Relaxed point defects in Dy5Pd2In (I4/mcm)

Each is one defect in a periodic cell, named by the atoms that it adds and removes. Nearby atoms may have rearranged, and its site needn't be the most stable one. Unless it was free, the lattice is the bulk crystal's, which may come from another functional.

One interstitial H atom (Dy10HIn2Pd4, net moment 0.6 μB), relaxed in r2SCAN with the lattice free:
17
Lattice="-7.8037 0 0 -7.8037 -7.8037 0 19.5092 19.5092 6.7238" pbc="T T T"
Pd -10.65 -6.766 0.07
Pd -6.748 -4.958 0.1
Dy -11.697 -3.911 0.085
Pd -8.841 -2.864 0.1
Pd -4.94 -1.056 0.07
Dy -7.795 -0.009 0.085
Dy -2.673 -1.229 1.952
Dy -5.113 1.21 1.952
Dy -1.228 2.655 2.007
Dy 1.246 5.13 2.007
In -3.893 3.893 3.447
H 0.009 3.893 3.447
In 0.009 7.794 3.447
Dy 2.691 6.575 4.942
Dy 5.131 9.014 4.942
Dy 9.05 10.459 4.887
Dy 6.575 12.934 4.887
